Relaxed surfaces of W6Fe6C (Fd-3m)

Miller indices refer to the conventional cell with roughly a = 10.9 Å. A slab's termination, or an adsorbate's site, needn't be the most stable one. Unless it was free, the lattice is the bulk crystal's, which may come from another functional.

A (100) slab with O added as an adsorbate (8 C, 48 Fe, 1 O and 48 W atoms, net moment 49.2 μB), relaxed in RPBE with the first 54 atoms held:
105
Lattice="7.7495 0 0 0 15.4989 0 0 0 25.6994" pbc="T T F"
Fe 2.299 1.937 6.148
Fe 5.451 1.937 6.148
Fe 0 0.631 6.459
Fe 0 3.244 6.459
Fe 0 8.314 6.516
Fe 0 11.059 6.516
W 0 5.777 7.11
W 0 13.596 7.11
C 3.875 5.802 7.314
C 3.875 13.572 7.314
W 2.394 4.324 7.54
W 5.355 4.324 7.54
W 2.394 15.049 7.54
W 5.355 15.049 7.54
W 2.398 7.274 7.614
W 5.351 7.274 7.614
W 2.398 12.099 7.614
W 5.351 12.099 7.614
W 3.875 1.937 8.143
Fe 1.347 9.687 8.101
Fe 6.403 9.687 8.101
W 3.875 9.687 8.163
Fe 1.272 1.937 8.267
Fe 6.477 1.937 8.267
Fe 0 0.024 8.813
Fe 0 3.851 8.813
Fe 0 7.815 8.822
Fe 0 11.558 8.822
Fe 1.232 5.824 9.355
Fe 6.518 5.824 9.355
Fe 1.232 13.55 9.355
Fe 6.518 13.55 9.355
W 3.875 5.811 9.715
W 3.875 13.563 9.715
W 2.351 0.404 10.229
W 5.398 0.404 10.229
W 2.351 3.471 10.229
W 5.398 3.471 10.229
W 2.336 8.165 10.234
W 5.413 8.165 10.234
C 3.875 9.687 10.246
W 2.336 11.209 10.234
W 5.413 11.209 10.234
C 3.875 1.937 10.269
W 0 1.937 10.776
W 0 9.687 10.787
Fe 0 4.558 11.083
Fe 0 7.054 11.071
Fe 0 12.319 11.071
Fe 0 14.815 11.083
Fe 1.937 5.818 11.6
Fe 5.812 5.818 11.6
Fe 1.937 13.556 11.6
Fe 5.812 13.556 11.6
Fe 3.874 4.552 12.113
Fe 3.875 7.046 12.127
Fe 3.873 12.331 12.121
Fe 3.872 14.818 12.121
W 3.875 1.936 12.428
W 3.875 9.685 12.41
C 7.747 1.939 12.925
W 1.521 0.401 12.966
W 6.225 0.395 12.971
W 1.523 3.477 12.97
W 6.225 3.479 12.966
W 1.538 8.166 12.958
W 6.207 8.166 12.961
C 0.002 9.691 12.95
W 1.546 11.215 12.971
W 6.205 11.206 12.96
W 0.001 5.818 13.486
W 0.002 13.549 13.482
Fe 2.636 5.827 13.852
Fe 5.115 5.833 13.854
Fe 2.625 13.533 13.882
Fe 5.1 13.54 13.87
Fe 3.872 0.018 14.383
Fe 3.878 3.859 14.387
Fe 3.873 7.814 14.379
Fe 3.87 11.547 14.373
Fe 5.147 1.944 14.923
Fe 2.611 1.953 14.928
W 7.747 1.953 15.047
W 0.006 9.69 15.031
Fe 2.542 9.668 15.077
Fe 5.244 9.685 15.089
W 1.482 7.275 15.587
W 6.269 7.274 15.593
W 6.254 12.11 15.575
W 1.452 15.103 15.589
W 6.26 15.067 15.645
W 1.484 4.331 15.665
W 6.271 4.331 15.661
W 1.438 12.084 15.69
C 0.003 5.808 15.892
C 7.738 13.589 15.866
W 3.879 5.77 16.096
W 3.851 13.601 16.16
Fe 3.879 0.61 16.693
Fe 3.886 3.251 16.738
Fe 3.903 8.296 16.69
Fe 3.972 10.941 16.702
Fe 1.589 1.957 17.035
Fe 6.165 1.969 17.04
O 2.72 12.316 17.255

A (100) slab with O added as an adsorbate (8 C, 48 Fe, 1 O and 48 W atoms, net moment 50.3 μB), relaxed in RPBE with the first 54 atoms held:
105
Lattice="7.7495 0 0 0 15.4989 0 0 0 25.6994" pbc="T T F"
Fe 2.299 1.937 6.148
Fe 5.451 1.937 6.148
Fe 0 0.631 6.459
Fe 0 3.244 6.459
Fe 0 8.314 6.516
Fe 0 11.059 6.516
W 0 5.777 7.11
W 0 13.596 7.11
C 3.875 5.802 7.314
C 3.875 13.572 7.314
W 2.394 4.324 7.54
W 5.355 4.324 7.54
W 2.394 15.049 7.54
W 5.355 15.049 7.54
W 2.398 7.274 7.614
W 5.351 7.274 7.614
W 2.398 12.099 7.614
W 5.351 12.099 7.614
W 3.875 1.937 8.143
Fe 1.347 9.687 8.101
Fe 6.403 9.687 8.101
W 3.875 9.687 8.163
Fe 1.272 1.937 8.267
Fe 6.477 1.937 8.267
Fe 0 0.024 8.813
Fe 0 3.851 8.813
Fe 0 7.815 8.822
Fe 0 11.558 8.822
Fe 1.232 5.824 9.355
Fe 6.518 5.824 9.355
Fe 1.232 13.55 9.355
Fe 6.518 13.55 9.355
W 3.875 5.811 9.715
W 3.875 13.563 9.715
W 2.351 0.404 10.229
W 5.398 0.404 10.229
W 2.351 3.471 10.229
W 5.398 3.471 10.229
W 2.336 8.165 10.234
W 5.413 8.165 10.234
C 3.875 9.687 10.246
W 2.336 11.209 10.234
W 5.413 11.209 10.234
C 3.875 1.937 10.269
W 0 1.937 10.776
W 0 9.687 10.787
Fe 0 4.558 11.083
Fe 0 7.054 11.071
Fe 0 12.319 11.071
Fe 0 14.815 11.083
Fe 1.937 5.818 11.6
Fe 5.812 5.818 11.6
Fe 1.937 13.556 11.6
Fe 5.812 13.556 11.6
Fe 3.875 4.557 12.121
Fe 3.875 7.062 12.132
Fe 3.875 12.317 12.123
Fe 3.875 14.813 12.116
W 3.875 1.934 12.421
W 3.875 9.68 12.403
C 0 1.933 12.928
W 1.525 0.402 12.967
W 6.224 0.402 12.967
W 1.524 3.464 12.966
W 6.226 3.464 12.966
W 1.532 8.168 12.998
W 6.217 8.168 12.998
C 0 9.692 12.977
W 1.531 11.205 12.959
W 6.218 11.205 12.959
W 0 5.815 13.494
W 0 13.567 13.48
Fe 2.653 5.801 13.825
Fe 5.097 5.801 13.825
Fe 2.641 13.55 13.837
Fe 5.108 13.55 13.837
Fe 3.875 0.016 14.386
Fe 3.875 3.838 14.388
Fe 3.875 7.792 14.395
Fe 3.875 11.564 14.361
Fe 2.603 1.92 14.934
Fe 5.146 1.92 14.934
W 0 1.926 15.051
W 0 9.74 15.1
Fe 2.561 9.698 15.063
Fe 5.188 9.698 15.063
W 1.494 7.226 15.646
W 6.255 7.226 15.646
W 1.476 12.096 15.575
W 6.273 12.096 15.575
W 1.504 4.287 15.654
W 6.245 4.287 15.654
W 1.484 15.042 15.662
W 6.266 15.042 15.662
C 0 5.692 15.847
C 0 13.567 15.885
W 3.875 5.776 16.096
W 3.875 13.593 16.087
O 0 8.343 16.577
Fe 3.875 3.211 16.745
Fe 3.875 8.33 16.706
Fe 3.875 11.053 16.683
Fe 3.875 0.619 16.757
Fe 1.569 1.896 17.059
Fe 6.181 1.896 17.059

A (100) slab with O added as an adsorbate (8 C, 48 Fe, 1 O and 48 W atoms, net moment 50.5 μB), relaxed in RPBE with the first 54 atoms held:
105
Lattice="7.7495 0 0 0 15.4989 0 0 0 25.6994" pbc="T T F"
Fe 2.299 1.937 6.148
Fe 5.451 1.937 6.148
Fe 0 0.631 6.459
Fe 0 3.244 6.459
Fe 0 8.314 6.516
Fe 0 11.059 6.516
W 0 5.777 7.11
W 0 13.596 7.11
C 3.875 5.802 7.314
C 3.875 13.572 7.314
W 2.394 4.324 7.54
W 5.355 4.324 7.54
W 2.394 15.049 7.54
W 5.355 15.049 7.54
W 2.398 7.274 7.614
W 5.351 7.274 7.614
W 2.398 12.099 7.614
W 5.351 12.099 7.614
W 3.875 1.937 8.143
Fe 1.347 9.687 8.101
Fe 6.403 9.687 8.101
W 3.875 9.687 8.163
Fe 1.272 1.937 8.267
Fe 6.477 1.937 8.267
Fe 0 0.024 8.813
Fe 0 3.851 8.813
Fe 0 7.815 8.822
Fe 0 11.558 8.822
Fe 1.232 5.824 9.355
Fe 6.518 5.824 9.355
Fe 1.232 13.55 9.355
Fe 6.518 13.55 9.355
W 3.875 5.811 9.715
W 3.875 13.563 9.715
W 2.351 0.404 10.229
W 5.398 0.404 10.229
W 2.351 3.471 10.229
W 5.398 3.471 10.229
W 2.336 8.165 10.234
W 5.413 8.165 10.234
C 3.875 9.687 10.246
W 2.336 11.209 10.234
W 5.413 11.209 10.234
C 3.875 1.937 10.269
W 0 1.937 10.776
W 0 9.687 10.787
Fe 0 4.558 11.083
Fe 0 7.054 11.071
Fe 0 12.319 11.071
Fe 0 14.815 11.083
Fe 1.937 5.818 11.6
Fe 5.812 5.818 11.6
Fe 1.937 13.556 11.6
Fe 5.812 13.556 11.6
Fe 3.874 4.552 12.122
Fe 3.873 7.057 12.127
Fe 3.873 12.316 12.127
Fe 3.874 14.822 12.122
W 3.879 1.937 12.42
W 3.874 9.687 12.411
C 0 1.937 12.915
W 1.526 0.405 12.975
W 6.225 0.407 12.973
W 1.526 3.47 12.975
W 6.225 3.468 12.973
W 1.537 8.164 12.967
W 6.212 8.166 12.965
C 0 9.687 12.953
W 1.537 11.21 12.967
W 6.212 11.207 12.965
W 0 5.808 13.485
W 0 13.566 13.485
Fe 2.65 5.823 13.844
Fe 5.105 5.823 13.84
Fe 2.65 13.55 13.844
Fe 5.105 13.551 13.84
Fe 3.88 0.021 14.414
Fe 3.88 3.854 14.414
Fe 3.877 7.816 14.378
Fe 3.877 11.557 14.378
Fe 2.604 1.937 14.924
W 0.004 1.937 15.049
Fe 5.148 1.937 14.951
W 0 9.687 15.036
Fe 2.528 9.687 15.093
Fe 5.221 9.687 15.105
W 1.474 7.272 15.583
W 6.274 7.274 15.581
W 1.474 12.102 15.583
W 6.274 12.1 15.581
W 1.473 4.314 15.653
W 6.256 4.322 15.657
W 1.473 15.06 15.653
W 6.256 15.052 15.657
C 7.747 5.794 15.875
C 7.747 13.58 15.875
W 3.873 5.778 16.087
W 3.873 13.596 16.087
Fe 3.865 8.317 16.681
Fe 3.865 11.056 16.681
Fe 3.837 0.616 16.802
Fe 3.837 3.259 16.802
Fe 6.272 1.937 16.996
Fe 1.543 1.937 17.129
O 3.219 1.937 18.05

A (100) slab with O added as an adsorbate (8 C, 48 Fe, 1 O and 48 W atoms, net moment 50.3 μB), relaxed in RPBE with the first 54 atoms held:
105
Lattice="7.7495 0 0 0 15.4989 0 0 0 25.6994" pbc="T T F"
Fe 2.299 1.937 6.148
Fe 5.451 1.937 6.148
Fe 0 0.631 6.459
Fe 0 3.244 6.459
Fe 0 8.314 6.516
Fe 0 11.059 6.516
W 0 5.777 7.11
W 0 13.596 7.11
C 3.875 5.802 7.314
C 3.875 13.572 7.314
W 2.394 4.324 7.54
W 5.355 4.324 7.54
W 2.394 15.049 7.54
W 5.355 15.049 7.54
W 2.398 7.274 7.614
W 5.351 7.274 7.614
W 2.398 12.099 7.614
W 5.351 12.099 7.614
W 3.875 1.937 8.143
Fe 1.347 9.687 8.101
Fe 6.403 9.687 8.101
W 3.875 9.687 8.163
Fe 1.272 1.937 8.267
Fe 6.477 1.937 8.267
Fe 0 0.024 8.813
Fe 0 3.851 8.813
Fe 0 7.815 8.822
Fe 0 11.558 8.822
Fe 1.232 5.824 9.355
Fe 6.518 5.824 9.355
Fe 1.232 13.55 9.355
Fe 6.518 13.55 9.355
W 3.875 5.811 9.715
W 3.875 13.563 9.715
W 2.351 0.404 10.229
W 5.398 0.404 10.229
W 2.351 3.471 10.229
W 5.398 3.471 10.229
W 2.336 8.165 10.234
W 5.413 8.165 10.234
C 3.875 9.687 10.246
W 2.336 11.209 10.234
W 5.413 11.209 10.234
C 3.875 1.937 10.269
W 0 1.937 10.776
W 0 9.687 10.787
Fe 0 4.558 11.083
Fe 0 7.054 11.071
Fe 0 12.319 11.071
Fe 0 14.815 11.083
Fe 1.937 5.818 11.6
Fe 5.812 5.818 11.6
Fe 1.937 13.556 11.6
Fe 5.812 13.556 11.6
Fe 3.875 4.571 12.116
Fe 3.875 7.067 12.136
Fe 3.875 12.307 12.125
Fe 3.875 14.806 12.108
W 3.875 1.942 12.417
W 3.875 9.687 12.425
C 0 1.939 12.927
C 0 9.684 12.946
W 1.529 0.407 12.972
W 6.221 0.407 12.972
W 1.532 3.468 12.968
W 6.218 3.468 12.968
W 1.539 8.157 12.964
W 6.211 8.157 12.964
W 1.54 11.207 12.962
W 6.209 11.207 12.962
W 0 5.799 13.491
W 0 13.566 13.458
Fe 2.64 5.825 13.85
Fe 5.11 5.825 13.85
Fe 2.665 13.565 13.865
Fe 5.084 13.565 13.865
Fe 3.875 0.043 14.372
Fe 3.875 3.845 14.385
Fe 3.875 7.811 14.391
Fe 3.875 11.583 14.388
Fe 2.604 1.946 14.938
Fe 5.146 1.946 14.938
W 0 1.94 15.05
W 0 9.654 15.021
Fe 2.537 9.68 15.098
Fe 5.212 9.68 15.098
W 1.462 12.081 15.503
W 6.288 12.081 15.503
W 1.481 7.264 15.59
W 6.269 7.264 15.59
W 1.5 15.04 15.619
W 6.249 15.04 15.619
W 1.481 4.315 15.67
W 6.269 4.315 15.67
C 0 13.579 15.836
C 0 5.793 15.89
W 3.875 5.748 16.093
W 3.875 13.556 16.332
Fe 3.875 0.635 16.732
Fe 3.875 8.276 16.699
Fe 3.875 3.233 16.773
Fe 3.875 10.941 16.755
Fe 1.569 1.964 17.056
Fe 6.18 1.964 17.056
O 3.875 12.553 17.872

A (100) slab (8 C, 48 Fe and 48 W atoms, net moment 49.3 μB), relaxed in RPBE with the first 54 atoms held:
104
Lattice="7.7495 0 0 0 15.4989 0 0 0 25.6994" pbc="T T F"
Fe 2.299 1.937 6.148
Fe 5.451 1.937 6.148
Fe 0 0.631 6.459
Fe 0 3.244 6.459
Fe 0 8.314 6.516
Fe 0 11.059 6.516
W 0 5.777 7.11
W 0 13.596 7.11
C 3.875 5.802 7.314
C 3.875 13.572 7.314
W 2.394 4.324 7.54
W 5.355 4.324 7.54
W 2.394 15.049 7.54
W 5.355 15.049 7.54
W 2.398 7.274 7.614
W 5.351 7.274 7.614
W 2.398 12.099 7.614
W 5.351 12.099 7.614
W 3.875 1.937 8.143
Fe 1.347 9.687 8.101
Fe 6.403 9.687 8.101
W 3.875 9.687 8.163
Fe 1.272 1.937 8.267
Fe 6.477 1.937 8.267
Fe 0 0.024 8.813
Fe 0 3.851 8.813
Fe 0 7.815 8.822
Fe 0 11.558 8.822
Fe 1.232 5.824 9.355
Fe 6.518 5.824 9.355
Fe 1.232 13.55 9.355
Fe 6.518 13.55 9.355
W 3.875 5.811 9.715
W 3.875 13.563 9.715
W 2.351 0.404 10.229
W 5.398 0.404 10.229
W 2.351 3.471 10.229
W 5.398 3.471 10.229
W 2.336 8.165 10.234
W 5.413 8.165 10.234
C 3.875 9.687 10.246
W 2.336 11.209 10.234
W 5.413 11.209 10.234
C 3.875 1.937 10.269
W 0 1.937 10.776
W 0 9.687 10.787
Fe 0 4.558 11.083
Fe 0 7.054 11.071
Fe 0 12.319 11.071
Fe 0 14.815 11.083
Fe 1.937 5.818 11.6
Fe 5.812 5.818 11.6
Fe 1.937 13.556 11.6
Fe 5.812 13.556 11.6
Fe 3.875 4.569 12.118
Fe 3.875 7.067 12.127
Fe 3.875 12.307 12.128
Fe 3.875 14.804 12.119
W 3.875 1.937 12.419
W 3.875 9.687 12.417
C 0 1.937 12.928
W 1.53 0.406 12.97
W 6.22 0.406 12.97
W 1.53 3.468 12.97
W 6.22 3.468 12.97
W 1.536 8.164 12.966
W 6.213 8.164 12.966
C 0 9.687 12.954
W 1.536 11.21 12.967
W 6.213 11.21 12.967
W 0 5.806 13.489
W 0 13.567 13.489
Fe 2.643 5.826 13.85
Fe 5.107 5.826 13.85
Fe 2.643 13.548 13.85
Fe 5.107 13.548 13.85
Fe 3.875 0.03 14.391
Fe 3.875 3.845 14.389
Fe 3.875 7.815 14.382
Fe 3.875 11.558 14.382
Fe 2.606 1.937 14.937
Fe 5.143 1.937 14.937
W 0 9.686 15.037
W 0 1.938 15.052
Fe 2.527 9.686 15.099
Fe 5.223 9.686 15.099
W 1.475 7.271 15.586
W 6.274 7.271 15.586
W 1.476 12.101 15.586
W 6.274 12.101 15.586
W 1.481 4.32 15.659
W 6.269 4.32 15.659
W 1.481 15.053 15.662
W 6.268 15.053 15.662
C 0 5.796 15.886
C 0 13.576 15.884
W 3.875 5.766 16.091
W 3.875 13.607 16.092
Fe 3.875 8.309 16.675
Fe 3.875 11.064 16.674
Fe 3.875 0.638 16.77
Fe 3.875 3.233 16.764
Fe 1.561 1.927 17.06
Fe 6.189 1.927 17.06

A (100) slab (8 C, 48 Fe and 48 W atoms, net moment 121.4 μB), relaxed in r2SCAN:
104
Lattice="7.7911 0 0 0 15.5823 0 0 0 25.7583" pbc="T T F"
Fe 2.344 1.948 7.442
Fe 5.447 1.948 7.442
Fe 0 0.648 7.742
Fe 0 3.247 7.742
Fe 0 8.348 7.744
Fe 0 11.13 7.744
W 0 5.82 8.403
W 0 13.658 8.403
C 3.896 5.822 8.638
C 3.896 13.656 8.638
W 2.42 4.336 8.85
W 5.371 4.336 8.85
W 2.423 7.312 8.894
W 5.368 7.312 8.894
W 2.423 12.166 8.894
W 5.368 12.166 8.894
W 2.42 15.142 8.85
W 5.371 15.142 8.85
W 3.896 1.948 9.442
Fe 1.325 9.739 9.358
W 3.896 9.739 9.421
Fe 6.466 9.739 9.358
Fe 1.254 1.948 9.546
Fe 6.538 1.948 9.546
Fe 0 0.024 10.115
Fe 0 3.872 10.115
Fe 0 7.843 10.083
Fe 0 11.635 10.083
Fe 1.264 5.841 10.655
Fe 6.527 5.841 10.655
Fe 1.264 13.637 10.655
Fe 6.527 13.637 10.655
W 3.896 5.843 10.964
W 3.896 13.635 10.964
W 2.363 0.438 11.506
W 5.429 0.438 11.506
W 2.363 3.457 11.506
W 5.429 3.457 11.506
W 2.349 8.236 11.473
W 5.442 8.236 11.473
C 3.896 9.739 11.491
W 2.349 11.242 11.473
W 5.442 11.242 11.473
C 3.896 1.948 11.564
W 0 1.948 12.105
W 0 9.739 12.056
Fe 0 4.557 12.411
Fe 0 7.123 12.386
Fe 0 12.355 12.386
Fe 0 14.921 12.411
Fe 1.948 5.843 12.879
Fe 5.843 5.843 12.879
Fe 1.948 13.635 12.879
Fe 5.843 13.635 12.879
Fe 3.896 7.13 13.347
Fe 3.896 12.348 13.347
Fe 3.896 4.564 13.372
Fe 3.896 14.914 13.372
W 3.896 1.948 13.702
W 3.896 9.739 13.654
C 0 9.739 14.195
W 1.546 0.445 14.285
W 6.245 0.445 14.285
C 0 1.948 14.267
W 1.546 3.451 14.285
W 6.245 3.451 14.285
W 1.533 8.229 14.252
W 6.258 8.229 14.252
W 1.533 11.248 14.252
W 6.258 11.248 14.252
W 0 5.844 14.794
W 0 13.634 14.794
Fe 2.632 5.846 15.104
Fe 5.159 5.846 15.104
Fe 2.632 13.632 15.104
Fe 5.159 13.632 15.104
Fe 3.896 7.815 15.644
Fe 3.896 11.663 15.644
Fe 3.896 0.052 15.675
Fe 3.896 3.844 15.675
Fe 2.642 9.739 16.212
Fe 5.149 9.739 16.212
W 0 1.948 16.337
W 0 9.739 16.317
Fe 2.57 1.948 16.4
Fe 5.221 1.948 16.4
W 1.473 4.375 16.864
W 6.318 4.375 16.864
W 1.476 7.351 16.908
W 6.315 7.351 16.908
W 1.476 12.127 16.908
W 6.315 12.127 16.908
W 1.473 15.103 16.864
W 6.318 15.103 16.864
C 0 5.864 17.12
C 0 13.613 17.12
W 3.896 5.867 17.355
W 3.896 13.611 17.355
Fe 3.896 0.557 18.014
Fe 3.896 3.338 18.014
Fe 3.896 8.439 18.016
Fe 3.896 11.039 18.016
Fe 1.552 9.739 18.316
Fe 6.239 9.739 18.316

A (100) slab with Fe2 beyond the crystal's formula (4 C, 26 Fe and 24 W atoms, net moment 66 μB), relaxed in r2SCAN:
54
Lattice="7.7911 0 0 0 7.7911 0 0 0 25.7583" pbc="T T F"
Fe 5.843 2.338 7.428
Fe 5.843 5.453 7.428
Fe 4.537 0 7.729
Fe 7.149 0 7.729
W 1.948 0 8.369
C 1.948 3.896 8.638
W 0.461 2.414 8.834
W 3.435 2.414 8.834
W 0.461 5.377 8.834
W 3.435 5.377 8.834
W 5.843 3.896 9.422
Fe 5.843 1.258 9.529
Fe 5.843 6.533 9.529
Fe 3.909 0 10.095
Fe 7.778 0 10.095
Fe 1.948 1.272 10.643
Fe 1.948 6.519 10.643
W 1.948 3.896 10.964
W 4.336 2.364 11.495
W 7.351 2.364 11.495
C 5.843 3.896 11.54
W 4.336 5.428 11.495
W 7.351 5.428 11.495
W 5.843 0 12.072
Fe 0.667 0 12.395
Fe 3.229 0 12.395
Fe 1.948 1.948 12.879
Fe 1.948 5.843 12.879
Fe 0.667 3.896 13.363
Fe 3.229 3.896 13.363
W 5.843 3.896 13.686
C 5.843 0 14.218
W 4.336 1.532 14.263
W 7.351 1.532 14.263
W 4.336 6.259 14.263
W 7.351 6.259 14.263
W 1.948 0 14.795
Fe 1.948 2.624 15.115
Fe 1.948 5.167 15.115
Fe 3.909 3.896 15.663
Fe 7.778 3.896 15.663
Fe 5.843 2.638 16.23
Fe 5.843 5.153 16.23
W 5.843 0 16.336
W 0.461 1.482 16.925
W 3.435 1.482 16.925
W 0.461 6.309 16.925
W 3.435 6.309 16.925
C 1.948 0 17.121
W 1.948 3.896 17.389
Fe 4.537 3.896 18.029
Fe 7.149 3.896 18.029
Fe 5.843 1.557 18.331
Fe 5.843 6.234 18.331

A (100) slab with Fe2 beyond the crystal's formula (8 C, 50 Fe and 48 W atoms, net moment 127.2 μB), relaxed in r2SCAN:
106
Lattice="7.7911 0 0 0 15.5823 0 0 0 25.7583" pbc="T T F"
Fe 2.339 1.948 7.435
Fe 5.448 1.948 7.433
Fe 2.285 9.739 7.434
Fe 7.785 0.647 7.734
Fe 7.785 3.249 7.734
Fe 7.785 8.386 7.736
Fe 7.785 11.092 7.736
W 7.786 5.83 8.387
W 7.786 13.647 8.387
C 3.886 5.835 8.644
C 3.886 13.643 8.644
W 5.368 4.343 8.84
W 2.41 4.353 8.843
W 2.411 7.34 8.846
W 2.411 12.138 8.846
W 2.41 15.125 8.843
W 5.368 15.134 8.84
W 5.36 7.32 8.895
W 5.36 12.158 8.895
W 3.892 1.948 9.43
W 3.901 9.739 9.417
Fe 6.465 9.739 9.389
Fe 1.256 1.948 9.536
Fe 6.534 1.948 9.535
Fe 1.236 9.739 9.529
Fe 0 0.019 10.102
Fe 0 3.876 10.102
Fe 7.78 7.818 10.09
Fe 7.78 11.66 10.09
Fe 6.529 5.84 10.646
Fe 6.529 13.638 10.646
Fe 1.274 5.844 10.651
Fe 1.274 13.634 10.651
W 3.896 5.842 10.967
W 3.896 13.636 10.967
W 2.36 0.44 11.503
W 5.426 0.439 11.495
W 2.36 3.456 11.503
W 5.426 3.457 11.495
W 2.367 8.23 11.484
W 5.442 8.237 11.491
C 3.895 9.739 11.513
W 2.367 11.248 11.484
W 5.442 11.241 11.491
C 3.893 1.948 11.551
W 0 1.948 12.085
W 0.004 9.739 12.063
Fe 7.789 4.56 12.4
Fe 0.001 7.124 12.392
Fe 0.001 12.353 12.392
Fe 7.789 14.918 12.4
Fe 1.948 5.843 12.879
Fe 5.843 5.843 12.879
Fe 1.948 13.635 12.879
Fe 5.843 13.635 12.879
Fe 3.895 4.562 13.367
Fe 3.898 7.126 13.358
Fe 3.898 12.351 13.358
Fe 3.895 14.916 13.367
W 3.892 1.948 13.695
W 3.896 9.739 13.673
C 0 1.948 14.245
C 0.003 9.739 14.207
W 1.529 0.439 14.274
W 6.245 0.446 14.268
W 6.245 3.45 14.268
W 1.529 3.457 14.274
W 1.535 8.231 14.256
W 6.261 8.23 14.263
W 1.535 11.247 14.256
W 6.261 11.248 14.263
W -0.001 5.845 14.791
W -0.001 13.633 14.791
Fe 2.622 5.843 15.108
Fe 5.158 5.846 15.113
Fe 2.622 13.635 15.108
Fe 5.158 13.631 15.113
Fe 3.907 0.027 15.668
Fe 3.907 3.869 15.668
Fe 3.895 7.81 15.656
Fe 3.895 11.667 15.656
Fe 2.659 1.948 16.229
Fe 2.64 9.739 16.223
Fe 5.153 9.739 16.224
W 7.785 1.948 16.341
W 0.003 9.739 16.328
Fe 5.222 1.948 16.37
W 1.485 4.346 16.913
W 6.327 4.367 16.863
W 1.486 7.334 16.916
W 6.319 7.343 16.918
W 1.486 12.144 16.916
W 6.319 12.135 16.918
W 1.485 15.131 16.913
W 6.327 15.111 16.863
C 0.01 5.852 17.114
C 0.01 13.626 17.114
W 3.901 5.856 17.372
W 3.901 13.622 17.372
Fe 3.902 0.595 18.022
Fe 3.902 3.301 18.022
Fe 3.902 8.438 18.024
Fe 3.902 11.04 18.024
Fe 1.611 1.948 18.324
Fe 1.557 9.739 18.323
Fe 6.238 9.739 18.326

A (100) slab with CFe4W6 beyond the crystal's formula (4 C, 22 Fe and 24 W atoms, net moment 55.3 μB), relaxed in r2SCAN:
50
Lattice="7.7911 0 0 0 7.7911 0 0 0 24.7995" pbc="T T F"
Fe 4.466 0 7.277
Fe 7.221 0 7.277
W 1.948 0 7.942
C 1.948 3.896 8.16
W 0.459 2.426 8.433
W 3.436 2.426 8.433
W 0.459 5.365 8.433
W 3.436 5.365 8.433
Fe 5.843 1.319 8.901
Fe 5.843 6.472 8.901
W 5.843 3.896 8.96
Fe 3.956 0 9.622
Fe 7.731 0 9.622
Fe 1.948 1.259 10.183
Fe 1.948 6.533 10.183
W 1.948 3.896 10.489
W 4.34 2.349 11.01
W 7.346 2.349 11.01
C 5.843 3.896 11.034
W 4.34 5.442 11.01
W 7.346 5.442 11.01
W 5.843 0 11.608
Fe 0.665 0 11.916
Fe 3.231 0 11.916
Fe 1.948 1.948 12.4
Fe 1.948 5.843 12.4
Fe 0.665 3.896 12.884
Fe 3.231 3.896 12.884
W 5.843 3.896 13.192
C 5.843 0 13.766
W 4.34 1.546 13.79
W 7.346 1.546 13.79
W 4.34 6.245 13.79
W 7.346 6.245 13.79
W 1.948 0 14.31
Fe 1.948 2.637 14.617
Fe 1.948 5.154 14.617
Fe 3.956 3.896 15.178
Fe 7.731 3.896 15.178
W 5.843 0 15.84
Fe 5.843 2.577 15.899
Fe 5.843 5.214 15.899
W 0.459 1.469 16.366
W 3.436 1.469 16.366
W 0.459 6.322 16.366
W 3.436 6.322 16.366
C 1.948 0 16.64
W 1.948 3.896 16.858
Fe 4.466 3.896 17.522
Fe 7.221 3.896 17.522

A (100) slab with CFe4W6 beyond the crystal's formula (8 C, 46 Fe and 48 W atoms, net moment 116.6 μB), relaxed in r2SCAN:
102
Lattice="7.7911 0 0 0 15.5823 0 0 0 25.7583" pbc="T T F"
Fe 5.495 1.948 7.452
Fe 0.007 0.609 7.742
Fe 0.007 3.287 7.742
Fe 0.006 8.356 7.748
Fe 0.006 11.122 7.748
W 0.008 5.832 8.413
W 0.008 13.646 8.413
C 3.907 5.831 8.641
C 3.907 13.647 8.641
W 2.439 4.347 8.913
W 5.379 4.33 8.863
W 2.434 7.325 8.902
W 5.375 7.315 8.903
W 2.434 12.152 8.902
W 5.375 12.163 8.903
W 2.439 15.131 8.913
W 5.379 15.148 8.863
Fe 1.319 1.948 9.407
W 3.888 1.948 9.438
Fe 1.325 9.739 9.364
W 3.901 9.739 9.429
Fe 6.472 9.739 9.367
Fe 6.558 1.948 9.547
Fe 0.012 0.036 10.107
Fe 0.012 3.859 10.107
Fe 0 7.848 10.089
Fe 0 11.63 10.089
Fe 1.256 5.844 10.655
Fe 6.525 5.841 10.661
Fe 1.256 13.634 10.655
Fe 6.525 13.637 10.661
W 3.895 5.845 10.967
W 3.895 13.633 10.967
W 2.348 0.445 11.504
W 5.425 0.439 11.498
C 3.896 1.948 11.537
W 2.348 3.451 11.504
W 5.425 3.457 11.498
W 2.352 8.235 11.476
W 5.446 8.238 11.484
C 3.899 9.739 11.501
W 2.352 11.243 11.476
W 5.446 11.24 11.484
W 7.787 1.948 12.094
W 0 9.739 12.068
Fe 7.79 4.558 12.405
Fe 0.004 7.124 12.388
Fe 0.004 12.354 12.388
Fe 7.79 14.92 12.405
Fe 1.948 5.843 12.879
Fe 5.843 5.843 12.879
Fe 1.948 13.635 12.879
Fe 5.843 13.635 12.879
Fe 3.892 4.563 13.37
Fe 3.897 7.129 13.354
Fe 3.897 12.349 13.354
Fe 3.892 14.915 13.37
W 3.895 1.948 13.691
W 3.899 9.739 13.664
C -0.001 9.739 14.221
W 1.544 0.444 14.282
W 6.241 0.447 14.275
C 7.788 1.948 14.257
W 6.241 3.449 14.275
W 1.544 3.451 14.282
W 1.547 8.236 14.254
W 6.262 8.23 14.26
W 1.547 11.242 14.254
W 6.262 11.248 14.26
W 0 5.841 14.791
W 0 13.636 14.791
Fe 2.64 5.843 15.103
Fe 5.162 5.846 15.098
Fe 2.64 13.635 15.103
Fe 5.162 13.632 15.098
Fe 3.895 0.057 15.67
Fe 3.895 3.839 15.67
Fe 3.884 7.827 15.651
Fe 3.884 11.651 15.651
Fe 5.129 9.739 16.211
W 7.786 1.948 16.33
W 0.007 9.739 16.321
Fe 2.57 1.948 16.394
Fe 5.215 1.948 16.391
Fe 2.577 9.739 16.351
W 1.456 7.34 16.845
W 1.456 12.138 16.845
W 1.462 4.361 16.856
W 6.312 4.372 16.856
W 6.308 7.357 16.896
W 6.308 12.121 16.896
W 1.462 15.117 16.856
W 6.312 15.106 16.856
C 7.78 5.855 17.117
C 7.78 13.622 17.117
W 3.887 5.855 17.346
W 3.887 13.623 17.346
Fe 3.89 0.565 18.011
Fe 3.89 3.331 18.011
Fe 3.889 8.4 18.016
Fe 3.889 11.078 18.016
Fe 6.192 9.739 18.306
